Relaxed point defects in BaZrO3 (P63/mmc)

Each is one defect in a periodic cell, named by the atoms that it adds and removes. Nearby atoms may have rearranged, and its site needn't be the most stable one. Unless it was free, the lattice is the bulk crystal's, which may come from another functional.

Zr in place of one O atom (Ba18O53Zr19, charge +4), loosely relaxed in r2SCAN:
90
Lattice="9.0198 5.2076 0 0 10.4152 0 0 0 14.8103" pbc="T T T"
O 1.42 6.297 0.978
Ba 2.999 8.692 0.993
O 4.465 11.533 1.025
O 7.432 6.297 1.086
O 1.392 0.938 1.191
O 4.329 6.215 1.3
O 5.771 8.894 1.337
O 7.415 11.314 1.265
O 8.736 14.076 1.262
O 2.828 3.691 1.435
Ba 9.002 8.792 1.442
Ba 5.932 3.537 1.485
Zr 8.958 12.253 2.148
Zr 2.938 1.798 2.151
Zr 5.96 7.064 2.182
Ba 8.773 5.351 3.529
O 1.412 8.087 3.464
O 0.232 5.515 3.606
O 5.89 5.511 3.64
Ba 3.03 5.286 3.711
O 7.224 7.878 3.706
Ba 6.166 10.512 3.658
O 4.334 12.838 3.744
O 1.62 2.309 3.816
O 7.712 12.974 3.783
O 4.415 8.04 4.002
Zr 2.799 9.216 4.139
Zr 0.018 6.917 5.205
Zr 6.071 6.933 5.231
Zr 3.076 12.176 5.187
O 1.866 10.424 5.512
Ba 9.016 8.685 5.887
Ba 6.084 13.885 5.889
O 7.739 6.022 5.98
O 4.59 10.982 5.965
O 1.699 6.118 6.112
O 7.598 11.051 6.08
O 4.59 5.912 6.235
O 2.891 3.3 6.416
O 8.853 13.741 6.411
O 6.082 8.513 6.497
Ba 3.332 8.399 6.761
Zr 0.002 10.336 7.403
Zr 6.077 10.422 7.423
Zr 3.024 5.134 7.472
O 0.244 1.832 8.287
O 6.105 12.268 8.382
O 1.562 9.606 8.562
O 4.453 4.329 8.679
O 1.486 4.536 8.665
O 7.556 4.604 8.652
O 3.105 6.893 8.736
O 4.566 9.705 8.729
O 7.51 9.663 8.687
Ba 0.024 6.908 9.032
Ba 3.052 1.761 9.075
Ba 6.016 6.953 9.084
Zr 0.03 3.439 9.597
Zr 6.055 13.903 9.641
Zr 3.013 8.742 9.79
O 1.415 2.744 11.04
O 7.708 7.81 11.027
O 7.434 13.178 11.039
O 5.916 5.061 11.134
Ba 2.995 5.209 11.101
Ba 9 5.204 11.142
O 1.655 7.874 11.123
O 4.433 8.004 11.146
O 8.963 10.256 11.147
Ba 6.065 10.422 11.119
O 4.711 13.029 11.066
O 2.901 10.289 11.176
Zr 9.019 8.694 12.54
Zr 5.989 3.479 12.564
Zr 3 8.673 12.589
Ba 2.985 1.756 13.193
Ba 6.034 6.945 13.178
Ba 8.993 12.156 13.19
O 0.081 1.64 13.449
O 7.52 4.414 13.532
O 3.133 6.863 13.523
O 6.172 12.068 13.478
O 1.53 4.311 13.627
O 4.484 9.612 13.624
O 1.446 9.444 13.701
O 7.474 9.432 13.7
O 4.492 4.221 13.764
Zr 2.969 5.227 14.806
Zr 8.956 5.259 14.752
Zr 5.992 10.477 14.779

Zr in place of one O atom (Ba18O53Zr19, charge +6), loosely relaxed in r2SCAN:
90
Lattice="9.0198 5.2076 0 0 10.4152 0 0 0 14.8103" pbc="T T T"
Ba 3.199 8.477 0.836
O 4.494 11.444 1.051
O 2.745 3.533 1.204
O 4.458 6.052 1.225
O 1.547 6.211 1.161
O 5.894 8.75 1.179
O 8.762 13.966 1.214
O 7.631 6.185 1.292
O 7.484 11.18 1.259
Ba 5.976 3.462 1.374
Ba 8.942 8.781 1.463
O 1.972 10.454 2.148
Zr 2.997 1.845 2.156
Zr 6.019 6.984 2.157
Zr 8.951 12.173 2.173
O 1.674 2.387 3.702
Ba 8.549 5.196 3.701
Ba 2.913 5.345 3.701
O 0.106 5.466 3.701
O 5.774 5.545 3.701
O 1.359 7.863 3.701
O 7.162 7.854 3.702
O 4.24 8.305 3.704
Zr 2.564 9.328 3.703
Ba 6.222 10.442 3.702
O 4.307 12.45 3.7
O 7.647 12.964 3.702
Zr 2.998 1.844 5.247
Zr 6.019 6.983 5.246
Zr 8.952 12.173 5.23
O 1.97 10.454 5.256
Ba 8.942 8.778 5.939
Ba 5.977 3.462 6.032
O 7.632 6.182 6.109
O 7.488 11.177 6.145
O 2.746 3.528 6.205
O 4.459 6.049 6.177
O 1.551 6.21 6.238
O 5.897 8.747 6.227
O 8.763 13.964 6.191
O 4.497 11.44 6.347
Ba 3.2 8.477 6.567
Zr 2.98 5.201 7.466
Zr 8.939 5.16 7.462
Zr 6.026 10.445 7.467
O 0.346 1.81 8.295
O 4.499 4.219 8.492
O 1.5 9.534 8.489
O 7.474 9.462 8.615
O 6.24 12.169 8.61
O 1.519 4.502 8.716
O 7.524 4.606 8.69
O 3.133 6.902 8.697
O 4.519 9.649 8.676
Ba 0.009 6.877 9.047
Ba 5.977 6.983 9.078
Ba 3.066 12.165 9.062
Zr 0.039 3.421 9.632
Zr 6.022 3.492 9.665
Zr 2.993 8.712 9.699
O 1.424 2.703 11.106
O 5.846 5.069 11.107
Ba 2.975 5.211 11.107
O 7.775 7.69 11.107
O 1.652 7.861 11.107
O 4.421 8.021 11.107
O 8.915 10.199 11.107
O 2.86 10.282 11.107
Ba 0.009 10.389 11.107
Ba 6.089 10.415 11.106
O 4.737 13.014 11.107
O 7.468 13.258 11.106
Zr 6.022 3.492 12.549
Zr 2.993 8.712 12.514
Zr 0.039 3.421 12.581
Ba 5.977 6.983 13.135
Ba 0.009 6.877 13.166
Ba 3.066 12.166 13.151
O 1.521 4.499 13.498
O 7.525 4.605 13.524
O 3.133 6.901 13.516
O 4.52 9.647 13.538
O 7.475 9.462 13.602
O 6.241 12.167 13.599
O 4.5 4.219 13.723
O 1.501 9.534 13.726
O 0.346 1.809 13.918
Zr 2.98 5.202 14.747
Zr 6.025 10.446 14.747
Zr 8.938 5.161 14.751

Zr in place of one O atom (Ba18O53Zr19, charge -2), loosely relaxed in r2SCAN:
90
Lattice="9.0198 5.2076 0 0 10.4152 0 0 0 14.8103" pbc="T T T"
Zr 0.026 0.048 0.004
Zr 1.556 2.664 0.036
Zr 3.024 5.162 0.026
Zr 6.014 10.415 0.01
O 5.938 8.575 1.079
O 8.968 13.853 1.138
O 7.602 11.128 1.213
O 4.596 5.78 1.288
O 1.701 6.212 1.338
O 1.573 11.051 1.305
O 7.63 6.041 1.371
O 4.707 11.193 1.425
Ba 6.076 13.839 1.537
Ba 3.025 8.692 1.567
Ba 8.854 8.702 1.956
Zr 3.048 1.768 2.217
Zr 5.993 6.885 2.247
Zr 0.05 6.951 2.223
O 1.546 2.375 3.738
O 4.333 2.671 3.694
Ba 3.01 5.234 3.69
O 4.567 7.608 3.659
O 1.318 7.867 3.731
Ba 0.028 10.403 3.678
Ba 5.988 10.467 3.74
O 7.593 12.841 3.673
O 0.149 5.381 3.82
O 6.165 5.383 3.824
O 7.285 7.888 3.779
O 3.146 10.546 3.847
Zr 2.992 1.768 5.146
Zr 6.017 6.994 5.198
Zr 9.014 12.206 5.176
Ba 5.998 3.511 5.82
Ba 3.003 8.708 5.841
Ba 0.022 3.515 5.929
O 2.851 3.644 6.045
O 8.837 14.074 6.032
O 5.797 8.853 6.053
O 4.502 6.079 6.234
O 7.513 11.278 6.221
O 1.545 11.291 6.311
O 4.576 11.524 6.334
O 1.537 6.301 6.351
O 7.562 6.316 6.365
Zr 3.009 5.205 7.408
Zr 0.006 10.412 7.416
Zr 6.012 10.421 7.404
O 7.494 9.333 8.441
O 4.494 4.129 8.467
O 1.506 4.301 8.539
O 1.473 9.313 8.47
O 4.53 9.523 8.578
O 7.555 14.719 8.586
O 0.153 1.553 8.788
O 3.168 6.758 8.788
O 6.198 11.97 8.781
Ba 3.001 12.127 8.889
Ba 0.014 6.919 8.991
Ba 6.02 6.912 8.987
Zr 3.014 8.636 9.636
Zr 6.028 13.84 9.637
Zr 9.018 8.638 9.651
O 6.009 5.053 10.995
O 2.958 10.262 10.958
O 8.947 10.291 10.977
O 1.411 2.758 11.118
Ba 2.997 5.205 11.14
Ba 8.98 5.206 11.15
O 1.669 7.828 11.116
O 4.42 7.937 11.148
O 7.627 7.867 11.061
Ba 6.058 10.361 11.096
O 4.684 13.048 11.067
O 7.434 13.157 11.161
Zr -0.001 3.523 12.57
Zr 6.02 3.523 12.59
Zr 3.002 8.668 12.587
Ba 3.147 12.042 12.896
Ba 6.022 6.967 13.243
Ba 9.012 12.183 13.279
O 4.492 4.573 13.396
O 7.394 9.675 13.437
O 1.488 4.642 13.503
O 8.872 6.914 13.546
O 1.413 9.593 13.48
O 7.485 4.438 13.615
O 4.5 9.697 13.559
O 3.052 7.044 13.725
O 5.99 12.231 13.724

Zr in place of one O atom (Ba18O53Zr19, charge -4), loosely relaxed in r2SCAN:
90
Lattice="9.0198 5.2076 0 0 10.4152 0 0 0 14.8103" pbc="T T T"
Zr 3.027 5.157 0.006
Ba 3.013 8.69 0.666
O 1.56 11.264 0.928
O 4.639 6.02 1.058
O 1.622 6.275 1.144
O 4.692 11.498 1.055
O 5.929 8.759 1.152
O 7.636 11.178 1.2
O 8.839 13.979 1.208
O 2.928 3.605 1.327
O 7.678 6.276 1.267
Ba 0.154 3.459 1.575
Ba 5.905 3.452 1.601
Zr 0.044 7.018 2.213
Zr 6.021 7.016 2.19
Zr 3.026 11.876 2.296
O 1.576 2.439 3.678
O 4.386 2.55 3.729
Ba 3.031 4.989 3.716
Ba 8.892 5.345 3.713
O 0.278 5.47 3.7
O 5.919 5.451 3.677
O 7.378 7.835 3.728
O 4.692 7.89 3.664
Zr 3.005 9.047 3.713
Ba 6.159 10.471 3.658
O 7.578 12.851 3.693
O 1.198 8.074 3.775
Zr 3.019 11.861 5.1
Zr 5.974 7.016 5.19
Zr 9.013 12.196 5.217
Ba 0.114 3.426 5.824
Ba 5.879 3.448 5.814
O 2.835 3.59 6.093
O 7.543 11.105 6.111
O 4.541 5.982 6.225
O 7.577 6.221 6.17
O 1.539 6.257 6.329
O 5.848 8.71 6.302
O 1.463 11.213 6.346
O 8.733 13.905 6.29
O 4.617 11.511 6.424
Ba 2.973 8.674 6.747
Zr 3.007 5.145 7.402
Zr 8.955 5.223 7.448
Zr 6.023 10.457 7.445
O 4.384 4.077 8.568
O 1.454 4.447 8.62
O 7.44 9.444 8.633
O 0.117 1.704 8.686
O 7.354 4.632 8.672
O 1.279 9.431 8.708
O 4.519 9.76 8.731
O 6.364 12.129 8.676
O 3.216 6.785 8.755
Ba 2.966 1.714 8.948
Ba 0.036 6.913 9.014
Ba 5.998 6.983 9.004
Zr 9.009 8.677 9.648
Zr 6.011 13.881 9.641
Zr 2.99 8.665 9.82
O 1.453 2.85 11.116
O 5.782 5.052 11.117
Ba 3.007 5.179 11.103
Ba 8.991 5.228 11.095
O 1.601 7.634 11.097
O 7.707 7.768 11.084
O 4.589 7.997 11.113
O 8.863 10.273 11.12
O 2.784 10.393 11.109
Ba 6.013 10.422 11.113
O 4.739 12.925 11.086
O 7.487 13.312 11.114
Zr 2.997 8.659 12.394
Zr 6.001 3.471 12.573
Zr 9.01 8.678 12.568
Ba 0.033 6.921 13.203
Ba 6.004 6.97 13.198
Ba 2.96 1.711 13.264
O 3.17 6.772 13.436
O 0.065 1.659 13.457
O 1.271 9.399 13.5
O 7.404 9.409 13.546
O 4.513 9.756 13.508
O 6.329 12.11 13.499
O 4.337 4.07 13.589
O 7.324 4.57 13.642
O 1.404 4.415 13.688
Zr 8.986 5.235 14.763
Zr 6.049 10.467 14.762

Zr in place of one O atom (Ba18O53Zr19, charge +3, atomic moments summing to 0.7 μB), loosely relaxed in r2SCAN:
90
Lattice="9.0198 5.2076 0 0 10.4152 0 0 0 14.8103" pbc="T T T"
Zr 2.976 5.211 0.004
O 1.437 6.306 0.983
Ba 2.99 8.695 0.991
O 4.496 11.54 1.036
O 7.446 6.303 1.096
O 1.409 0.936 1.174
O 4.353 6.2 1.283
O 5.793 8.889 1.316
O 7.439 11.308 1.256
O 8.748 14.076 1.268
O 2.83 3.69 1.434
Ba 5.935 3.544 1.518
Ba 0 3.57 1.49
Zr 2.957 1.766 2.18
Zr 5.958 7.073 2.195
Zr 8.977 12.256 2.163
Ba 8.795 5.348 3.552
O 0.216 5.495 3.608
O 5.908 5.507 3.642
O 1.35 8.042 3.563
Ba 3.029 5.256 3.721
O 7.238 7.884 3.713
Ba 6.148 10.532 3.654
O 1.588 2.346 3.792
O 4.326 2.513 3.752
O 7.671 12.949 3.776
O 4.459 8.013 3.925
Zr 2.846 9.214 4.083
Zr 0.022 6.93 5.195
Zr 6.048 6.947 5.228
Zr 3.046 12.138 5.163
O 1.81 10.454 5.566
Ba 0.002 3.483 5.866
Ba 6.049 13.879 5.872
O 7.717 6.036 5.992
O 4.592 11.013 5.99
O 1.678 6.121 6.129
O 7.593 11.043 6.072
O 4.574 5.911 6.218
O 2.862 3.314 6.395
O 8.83 13.734 6.422
O 6.043 8.518 6.499
Ba 3.251 8.477 6.784
Zr 0.016 10.345 7.375
Zr 6.078 10.426 7.415
Zr 3.021 5.135 7.458
O 0.253 1.83 8.288
O 6.137 12.265 8.393
O 7.557 4.621 8.646
O 1.532 9.594 8.6
O 4.457 4.305 8.658
O 1.484 4.537 8.668
O 7.503 9.643 8.685
O 4.564 9.732 8.744
O 3.112 6.867 8.755
Ba 0.027 6.908 9.024
Ba 6.021 6.957 9.06
Ba 3.06 12.178 9.063
Zr 0.035 3.438 9.592
Zr 6.067 13.913 9.629
Zr 3.026 8.725 9.79
O 1.424 2.748 11.037
O 7.717 7.795 11.023
O 7.448 13.191 11.037
O 5.907 5.061 11.128
Ba 2.999 5.202 11.097
O 1.667 7.856 11.13
O 4.447 8.01 11.149
O 8.955 10.254 11.144
Ba 6.063 10.424 11.114
O 4.724 13.02 11.06
Ba 9.015 15.615 11.13
O 2.895 10.28 11.182
Zr 0 3.483 12.539
Zr 5.996 3.477 12.56
Zr 3.002 8.668 12.596
Ba 2.987 1.754 13.2
Ba 6.037 6.939 13.182
Ba 9 12.15 13.199
O 0.095 1.638 13.445
O 7.513 4.43 13.533
O 3.148 6.847 13.509
O 6.192 12.067 13.469
O 1.526 4.321 13.62
O 4.48 9.632 13.623
O 1.432 9.432 13.692
O 7.466 9.426 13.678
O 4.488 4.204 13.754
Zr 8.956 5.266 14.762
Zr 6.005 10.48 14.782

Zr in place of one O atom (Ba18O53Zr19, charge +1, atomic moments summing to 2.1 μB), relaxed in r2SCAN:
90
Lattice="9.0198 5.2076 0 0 10.4152 0 0 0 14.8103" pbc="T T T"
Ba 3.013 8.686 0.688
O 1.608 6.31 1.141
O 1.573 11.138 1.128
O 4.629 11.508 1.115
O 4.572 5.973 1.193
O 7.649 6.293 1.22
O 5.793 8.776 1.219
O 8.782 13.971 1.206
O 2.807 3.593 1.347
O 7.578 11.134 1.256
Ba 0.033 3.515 1.523
Ba 5.988 3.5 1.521
Zr 6.03 7.001 2.187
Zr 3.008 12.127 2.188
Zr 9.014 12.198 2.191
O 1.576 2.254 3.708
O 4.314 2.504 3.698
Ba 3.066 5.102 3.714
Ba 8.839 5.338 3.689
O 6.074 5.44 3.688
O 0.313 5.485 3.689
O 4.572 7.69 3.728
O 7.269 7.922 3.707
O 1.201 8.128 3.711
Zr 3.015 8.884 3.683
Ba 6.157 10.538 3.703
O 7.602 12.83 3.716
Zr 0.001 6.974 5.216
Zr 6.037 6.981 5.224
Zr 3.012 12.111 5.208
Ba 0.039 3.488 5.881
Ba 5.998 3.481 5.88
O 2.825 3.559 6.087
O 7.674 6.247 6.142
O 4.601 5.923 6.215
O 1.653 6.29 6.208
O 7.607 11.088 6.153
O 4.657 11.455 6.228
O 8.791 13.925 6.247
O 5.828 8.718 6.256
O 1.591 11.109 6.274
Ba 3.017 8.69 6.693
Zr 3.019 5.197 7.419
Zr 8.998 5.221 7.445
Zr 6.039 10.447 7.444
O 0.157 1.72 8.632
O 4.368 4.132 8.59
O 1.43 4.498 8.573
O 7.393 4.598 8.621
O 7.418 9.441 8.634
O 6.275 12.155 8.611
O 3.204 6.86 8.687
O 1.336 9.421 8.681
O 4.487 9.769 8.683
Ba 2.99 1.739 9.028
Ba 0.011 6.944 9.029
Ba 6.023 6.981 9.03
Zr 0.007 3.485 9.647
Zr 6.01 3.49 9.644
Zr 3.007 8.685 9.772
O 1.46 2.853 11.098
O 5.806 5.059 11.116
Ba 3.007 5.192 11.104
Ba 8.993 5.234 11.108
O 1.665 7.683 11.102
O 7.735 7.767 11.108
O 4.546 8.024 11.102
O 2.812 10.349 11.11
O 8.865 10.271 11.119
Ba 6.04 10.437 11.106
O 4.737 12.951 11.107
O 7.47 13.285 11.1
Zr 3.009 8.678 12.434
Zr 0.004 3.48 12.569
Zr 6.01 3.477 12.57
Ba 2.99 1.736 13.187
Ba 0.02 6.937 13.187
Ba 6.022 6.967 13.18
O 0.17 1.693 13.542
O 3.205 6.846 13.507
O 1.334 9.41 13.538
O 4.501 9.746 13.526
O 1.448 4.468 13.636
O 7.396 4.573 13.603
O 7.436 9.405 13.638
O 6.292 12.123 13.562
O 4.388 4.117 13.662
Zr 3.015 5.199 14.796
Zr 8.995 5.229 14.765
Zr 6.032 10.452 14.772

Zr in place of one O atom (Ba18O53Zr19, charge +5, atomic moments summing to 0.5 μB), loosely relaxed in r2SCAN:
90
Lattice="9.0198 5.2076 0 0 10.4152 0 0 0 14.8103" pbc="T T T"
Ba 3.187 8.459 0.857
O 5.883 8.713 1.135
O 2.713 3.474 1.156
O 4.464 6.012 1.242
O 1.56 6.211 1.157
O 4.586 11.411 1.199
O 8.712 13.935 1.185
O 7.639 6.192 1.298
O 7.525 11.133 1.263
Ba 5.959 3.469 1.482
Ba 8.967 8.757 1.515
O 1.915 10.448 2.067
Zr 3.027 1.817 2.218
Zr 6.017 6.986 2.16
Zr 8.971 12.174 2.186
O 1.587 2.335 3.702
O 4.278 2.585 3.701
Ba 8.588 5.212 3.701
Ba 2.963 5.29 3.702
O 0.148 5.462 3.701
O 5.826 5.544 3.702
O 7.136 7.897 3.701
O 1.284 7.956 3.701
O 4.214 8.255 3.702
Zr 2.6 9.418 3.702
Ba 6.159 10.489 3.702
O 7.603 12.924 3.703
Zr 3.028 1.816 5.184
Zr 6.018 6.985 5.244
Zr 8.971 12.174 5.217
O 1.915 10.447 5.336
Ba 5.959 3.468 5.922
Ba 8.969 8.756 5.886
O 7.641 6.191 6.103
O 7.529 11.131 6.143
O 2.715 3.471 6.249
O 4.467 6.011 6.163
O 1.564 6.211 6.242
O 4.589 11.409 6.2
O 8.713 13.933 6.221
O 5.885 8.712 6.269
Ba 3.188 8.46 6.546
Zr 6.042 10.447 7.447
Zr 8.947 15.568 7.447
Zr 2.98 5.173 7.455
O 0.332 1.792 8.332
O 4.486 4.218 8.518
O 1.489 9.509 8.494
O 7.461 9.461 8.63
O 6.224 12.16 8.612
O 1.516 4.512 8.725
O 7.535 4.615 8.701
O 3.151 6.899 8.69
O 4.494 9.684 8.651
Ba 0.014 6.881 9.037
Ba 5.988 6.981 9.067
Ba 3.059 12.17 9.053
Zr 0.035 3.424 9.631
Zr 6.029 3.494 9.657
Zr 3.001 8.71 9.693
O 1.432 2.711 11.106
O 5.85 5.067 11.107
Ba 2.983 5.207 11.106
O 7.777 7.69 11.107
O 1.667 7.851 11.107
O 4.438 8.036 11.106
O 8.909 10.204 11.107
O 2.859 10.281 11.107
Ba 0.011 10.393 11.107
Ba 6.088 10.428 11.107
O 4.742 13.014 11.107
O 7.47 13.248 11.106
Zr 3.002 8.71 12.52
Zr 0.035 3.424 12.582
Zr 6.029 3.494 12.557
Ba 5.988 6.98 13.147
Ba 0.015 6.88 13.176
Ba 3.059 12.17 13.16
O 1.518 4.509 13.486
O 7.537 4.613 13.512
O 3.152 6.899 13.523
O 7.464 9.461 13.588
O 4.495 9.683 13.562
O 6.225 12.157 13.599
O 4.489 4.218 13.699
O 1.489 9.509 13.719
O 0.332 1.792 13.881
Zr 2.98 5.173 14.758
Zr 6.041 10.448 14.767
Zr 8.947 15.568 14.767

Zr in place of one O atom (Ba18O53Zr19, charge -1, atomic moments summing to 0.7 μB), loosely relaxed in r2SCAN:
90
Lattice="9.0198 5.2076 0 0 10.4152 0 0 0 14.8103" pbc="T T T"
Zr 1.514 2.661 0.031
Zr 3.053 5.201 0.009
Zr 6.01 10.409 0.017
Zr 9.01 15.611 0.01
O 7.67 11.127 1.144
O 4.654 5.784 1.213
O 5.902 8.634 1.178
O 1.626 11.065 1.174
O 8.916 13.905 1.247
O 1.773 6.303 1.315
O 7.69 6.151 1.367
O 4.765 11.315 1.415
Ba 3.047 8.745 1.599
Ba 6.087 13.823 1.551
Ba 8.795 8.73 2.025
Zr 3.039 1.801 2.215
Zr 0.074 6.949 2.228
Zr 5.994 6.88 2.255
O 1.523 2.349 3.741
O 4.276 2.732 3.711
Ba 3.001 5.24 3.722
O 4.556 7.566 3.673
Ba 0.027 10.39 3.698
O 7.578 12.782 3.678
O 0.215 5.397 3.771
O 6.223 5.383 3.776
O 1.287 7.903 3.763
O 7.249 7.932 3.822
Ba 5.936 10.463 3.753
O 3.164 10.551 3.774
Zr 2.977 1.747 5.136
Zr 5.999 6.971 5.209
Zr 8.996 12.186 5.182
Ba 5.975 3.498 5.808
Ba 2.976 8.693 5.838
Ba 0 3.497 5.955
O 4.516 5.912 6.146
O 7.532 11.103 6.128
O 8.752 13.99 6.141
O 2.764 3.539 6.173
O 5.715 8.752 6.188
O 1.558 11.132 6.211
O 1.561 6.285 6.311
O 7.585 6.297 6.32
O 4.603 11.497 6.264
Zr 3.012 5.219 7.406
Zr 0.011 10.42 7.415
Zr 6.019 10.432 7.404
O 4.469 4.156 8.514
O 1.451 9.346 8.521
O 7.468 9.367 8.507
O 6.322 12.095 8.635
O 0.269 1.682 8.653
O 1.499 4.501 8.651
O 7.539 4.514 8.68
O 3.286 6.87 8.673
O 4.508 9.75 8.681
Ba 3.026 12.156 8.865
Ba 0.047 6.938 8.996
Ba 6.055 6.937 8.983
Zr 3.039 8.673 9.64
Zr 6.051 13.878 9.616
Zr 0.023 3.469 9.658
O 7.702 7.775 11.033
O 4.769 12.929 10.997
Ba 0.007 0.01 11.105
O 1.45 2.829 11.126
O 5.888 5.054 11.055
Ba 3.008 5.26 11.122
O 1.733 7.742 11.064
O 4.467 8.054 11.142
O 2.817 10.246 11.051
O 8.88 10.289 11.063
Ba 6.095 10.376 11.077
O 7.485 13.255 11.147
Zr 6.04 3.517 12.568
Zr 2.977 8.677 12.589
Zr 9.005 8.679 12.586
Ba 3.26 12.124 12.843
Ba 6.008 6.961 13.229
Ba 9.006 12.137 13.25
O 4.371 4.357 13.391
O 8.936 6.791 13.479
O 1.29 9.393 13.505
O 7.296 9.473 13.457
O 3.124 6.939 13.579
O 6.068 12.14 13.607
O 7.358 4.447 13.733
O 1.382 4.627 13.654
O 4.378 9.72 13.669

Zr in place of one Ba atom (Ba17O54Zr19, charge +2), loosely relaxed in r2SCAN:
90
Lattice="9.0198 5.2076 0 0 10.4152 0 0 0 14.8103" pbc="T T T"
Zr 0.04 0.097 0.002
Zr 6.06 10.343 0.019
O 2.997 3.437 1.064
O 4.744 5.82 1.097
O 5.719 8.63 1.105
O 1.728 10.944 1.118
O 8.791 13.847 1.168
O 1.737 6.19 1.272
O 8.037 6.747 1.434
O 7.872 10.446 1.378
O 4.768 11.38 1.363
Ba 3.024 8.625 1.503
Ba 5.975 13.837 1.515
Zr 6.038 6.913 2.144
Zr 3.003 12.139 2.142
Zr 0.009 6.863 2.153
Zr 8.769 8.708 2.472
O 1.305 2.535 3.324
O 6.353 5.459 3.649
O 4.674 7.601 3.599
O 1.255 7.69 3.643
O 7.568 12.606 3.583
O 4.159 2.694 3.702
O 0.207 5.119 3.683
Ba 2.998 5.218 3.699
O 7.377 8.124 3.701
Ba 0.079 10.332 3.686
O 3 10.651 3.723
Ba 5.851 10.454 3.766
Zr 3.014 1.751 5.19
Zr 5.967 6.95 5.169
Zr 8.983 12.127 5.151
Ba 6.017 3.494 5.916
Ba 2.942 8.673 5.936
O 2.723 3.567 6.083
O 4.53 5.899 6.089
O 5.739 8.739 6.133
O 7.5 11.113 6.124
O 1.436 11.201 6.073
O 8.802 13.931 6.06
O 1.569 6.242 6.216
O 7.566 6.249 6.225
Ba 8.996 8.681 6.152
O 4.549 11.471 6.239
Zr 2.989 5.195 7.404
Zr 9.003 5.21 7.396
Zr 6.005 10.403 7.438
O 4.428 4.159 8.548
O 1.448 9.371 8.467
O 7.436 9.359 8.518
O 0.192 1.667 8.625
O 7.482 4.434 8.587
O 1.449 4.477 8.584
O 3.223 6.888 8.605
O 4.466 9.7 8.63
O 6.228 12.077 8.662
Ba 0.002 6.942 9.001
Ba 6.029 6.928 9
Ba 3.011 12.136 9.036
Zr 3.003 8.663 9.644
Zr 0.007 3.462 9.689
Zr 6.017 13.875 9.684
O 1.449 2.836 11.108
O 5.897 5.05 11.083
Ba 3.021 5.215 11.12
Ba 9.016 5.245 11.123
O 1.723 7.768 11.092
O 7.733 7.769 11.093
O 4.437 8.049 11.13
O 2.825 10.269 11.071
O 8.863 10.264 11.066
Ba 6.015 10.409 11.111
O 4.78 12.938 11.151
O 7.485 13.265 11.186
Zr 2.997 8.743 12.583
Zr 9.012 8.704 12.616
Zr 6.061 13.91 12.64
Ba 3.01 1.797 13.203
Ba 0.052 6.959 13.171
Ba 5.966 6.978 13.185
O 7.32 9.484 13.438
O 0.19 1.674 13.505
O 4.362 4.271 13.458
O 1.476 4.582 13.498
O 1.304 9.457 13.537
O 4.448 9.821 13.602
O 3.166 7.002 13.652
O 7.347 4.661 13.769
O 6.303 12.228 13.844
Zr 3 5.191 14.764
